Relaxed surfaces of Cu3Sb2Te3 (Pmmn)

Miller indices refer to the conventional cell with roughly a = 17.0 Å, b = 4.3 Å, c = 6.0 Å. A slab's termination, or an adsorbate's site, needn't be the most stable one. Unless it was free, the lattice is the bulk crystal's, which may come from another functional.

A (100) slab with F added as an adsorbate (Cu12FSb8Te12), relaxed in r2SCAN with the first 16 atoms held:
33
Lattice="4.2741 6.0559 0 -4.2741 6.0559 0 0 0 29.3279" pbc="T T F"
Te 1.069 2.172 5.764
Te 1.069 8.228 5.764
Cu -1.069 3.194 6.502
Cu -1.069 9.25 6.502
Cu -3.206 6.721 7.757
Cu 1.069 6.721 7.757
Te -1.069 5.289 7.89
Te 3.206 5.289 7.89
Sb 1.069 2.089 9.894
Sb 1.069 8.145 9.894
Sb -1.069 3.967 10.384
Sb -1.069 10.023 10.384
Cu -1.069 5.466 12.44
Cu 3.206 5.466 12.44
Te -3.206 6.851 12.418
Te 1.069 6.851 12.418
Cu 1.069 2.474 14.381
Te -1.066 3.857 14.399
Cu 1.069 8.537 14.385
Te -1.071 9.913 14.399
Cu -1.105 5.493 16.34
Cu 3.242 5.493 16.34
Te -3.206 6.898 16.354
Te 1.069 6.859 16.365
Sb -1.02 4.001 18.423
Sb -1.117 10.057 18.423
Sb 1.069 8.22 18.827
Sb 1.069 2.111 19.115
Cu 1.069 6.281 20.399
Cu -3.206 6.066 20.479
F 1.069 2.736 21.044
Te -1.028 5.109 20.999
Te 3.165 5.109 20.999

A (100) slab with F added as an adsorbate (Cu12FSb8Te12), relaxed in r2SCAN with the first 16 atoms held:
33
Lattice="4.2741 6.0559 0 -4.2741 6.0559 0 0 0 29.3279" pbc="T T F"
Te -1.069 5.057 5.819
Te 3.206 5.057 5.819
Cu -3.206 6.19 6.415
Cu 1.069 6.19 6.415
Sb 1.069 2.1 7.98
Sb 1.069 8.156 7.98
Sb -1.069 3.99 8.425
Sb -1.069 10.046 8.425
Cu -1.069 5.466 10.492
Cu 3.206 5.466 10.492
Te -3.206 6.851 10.47
Te 1.069 6.851 10.47
Cu 1.069 2.464 12.44
Te -1.069 3.849 12.44
Cu 1.069 8.52 12.44
Te -1.069 9.905 12.44
Cu -1.067 5.477 14.38
Cu 3.204 5.477 14.38
Te -3.206 6.848 14.4
Te 1.069 6.853 14.448
Sb -1.108 3.971 16.43
Sb -1.029 10.027 16.43
Sb 1.069 2.129 16.888
Sb 1.069 8.111 16.997
Te -1.079 5.255 18.955
Te 3.216 5.255 18.955
Cu -3.206 6.721 18.967
Cu 1.069 6.683 19.158
Cu -1.259 3.201 20.407
Cu -0.878 9.257 20.407
Te 1.069 2.356 20.825
Te 1.069 8.007 21.289
F -3.206 7.171 22.315
